Relaxed structures: Al0.9375Ga0.0625As0.625Sb0.375/Al0.9375Ga0.0625Sb on In0.6875Ga0.3125As(001)

Each layer is strained to the substrate's lattice, and an alloy is one quasirandom cell.

Bulk Al0.9375Ga0.0625As0.625Sb0.375, strained in its (001) plane (15 Al, 10 As, 1 Ga and 6 Sb atoms), relaxed in r2SCAN+rVV10:
32
Lattice="8.4146 0 0 0 8.4146 0 0 0 11.4945" pbc="T T T"
Al 0.001 4.333 0.595
Al 4.203 4.199 0.719
Al 0 8.303 0.777
Al 4.204 8.404 0.893
Sb 2.059 4.235 2.223
Sb 6.352 4.236 2.22
As 2.064 8.372 2.216
As 6.348 8.372 2.214
Al 1.979 1.991 3.631
Al 6.433 1.992 3.631
Al 2.095 6.41 3.734
Al 6.32 6.41 3.733
As 0 2.069 5.105
Sb 4.205 2.08 5.082
As 0 6.343 5.089
As 4.208 6.35 5.081
Al 0.001 4.222 6.425
Al 4.208 4.33 6.517
Al 0.001 8.401 6.468
Al 4.208 8.306 6.563
As 2.074 4.25 7.837
As 6.344 4.246 7.838
As 2.073 8.38 7.836
As 6.345 8.381 7.84
Al 2.097 2.092 9.136
Al 6.319 2.091 9.138
Al 6.421 6.33 9.242
Ga 2.003 6.333 9.259
Sb 0.001 2.07 10.724
Sb 4.207 2.052 10.716
Sb 4.207 6.347 10.72
As 8.409 6.361 10.71

Bulk Al0.9375Ga0.0625Sb, strained in its (001) plane (Al0.9375Ga0.0625Sb), relaxed in r2SCAN+rVV10:
{"group": "P-4m2", "cell": {"a": 8.415, "c": 12.725}, "sites": [["Al", "1a", 0, 0, 0], ["Al", "1b", 0.5, 0.5, 0], ["Al", "1d", 0, 0, 0.5], ["Al", "2g", 0, 0.5, 0.4997], ["Al", "2g", 0, 0.5, 0.9999], ["Al", "8l", 0.2502, 0.2504, 0.2504], ["Ga", "1c", 0.5, 0.5, 0.5], ["Sb", "4j", 0, 0.25, 0.375], ["Sb", "4j", 0, 0.2502, 0.8747], ["Sb", "4k", 0.25, 0.5, 0.125], ["Sb", "4k", 0.2507, 0.5, 0.6242]]}

A superlattice of the two layers (46 Al, 15 As, 2 Ga and 33 Sb atoms), relaxed in r2SCAN:
96
Lattice="8.4146 0 0 0 8.4146 0 0 0 36.329" pbc="T T T"
Al 0.001 4.235 0.639
Al 4.207 4.2 0.682
Al 0.001 8.386 0.853
Al 4.207 8.413 0.886
Sb 2.085 4.222 2.231
Sb 6.33 4.221 2.23
As 2.086 8.391 2.247
As 6.33 8.392 2.247
Al 2.002 1.999 3.669
Al 6.412 1.999 3.671
Al 2.098 6.407 3.74
Al 6.319 6.406 3.738
As 0.002 2.072 5.119
Sb 4.205 2.084 5.138
As 0.001 6.341 5.096
As 4.209 6.348 5.096
Al 0.002 4.223 6.444
Al 4.208 4.339 6.548
Al 0.002 8.399 6.481
Al 4.209 8.298 6.59
As 6.347 4.248 7.861
As 2.071 4.251 7.86
As 2.07 8.376 7.859
As 6.348 8.377 7.862
Al 2.095 2.091 9.157
Al 6.32 2.091 9.159
Ga 2.002 6.331 9.285
Al 6.421 6.329 9.266
Sb 0.001 2.073 10.748
Sb 4.206 2.053 10.738
Sb 4.207 6.341 10.746
As 8.408 6.36 10.733
Al -0.001 4.338 12.115
Al 4.202 4.196 12.245
Al -0.001 8.301 12.288
Al 4.203 8.401 12.406
Sb 2.055 4.235 13.747
Sb 6.354 4.237 13.744
As 2.06 8.367 13.726
As 6.349 8.366 13.724
Al 1.973 1.982 15.141
Al 6.437 1.982 15.139
Al 2.093 6.415 15.255
Al 6.319 6.415 15.255
Sb 4.206 2.068 16.577
As 8.412 2.055 16.622
As 4.206 6.363 16.607
As 8.413 6.352 16.624
Al -0.001 4.21 17.942
Al 4.206 4.316 18.009
Al 8.414 8.407 18.027
Al 4.206 8.322 18.101
Sb 2.084 4.223 19.577
Sb 6.328 4.225 19.575
Sb 2.082 8.401 19.644
Sb 6.33 8.399 19.642
Al 2.105 2.121 21.185
Al 6.309 2.121 21.18
Al 2.078 6.295 21.214
Al 6.335 6.295 21.214
Sb 4.21 2.112 22.78
Sb 8.411 2.113 22.78
Sb -0.001 6.304 22.823
Sb 4.207 6.303 22.776
Al 8.412 0.01 24.384
Al 4.21 4.211 24.379
Al 8.412 4.199 24.395
Al 4.21 8.412 24.368
Sb 2.108 0.004 25.966
Sb 2.108 4.204 25.966
Sb 6.307 4.209 25.977
Sb 6.307 8.413 25.978
Al 2.104 2.108 27.559
Al 6.311 2.108 27.564
Al 2.104 6.308 27.551
Ga 6.311 6.307 27.557
Sb 4.207 2.118 29.145
Sb 4.212 6.3 29.138
Sb 8.41 6.299 29.138
Sb 0.001 2.115 29.151
Al 4.211 0.003 30.706
Al 8.411 8.411 30.714
Al 4.211 4.207 30.755
Al 8.411 4.21 30.76
Sb 2.109 0 32.288
Sb 6.306 0.004 32.294
Sb 2.108 4.205 32.357
Sb 6.307 4.202 32.363
Al 2.104 2.068 33.921
Al 6.312 2.069 33.928
Al 2.12 6.344 33.909
Al 6.295 6.344 33.91
Sb 0.003 2.046 35.518
Sb 4.206 2.041 35.519
Sb 0.001 6.373 35.465
Sb 4.207 6.364 35.524
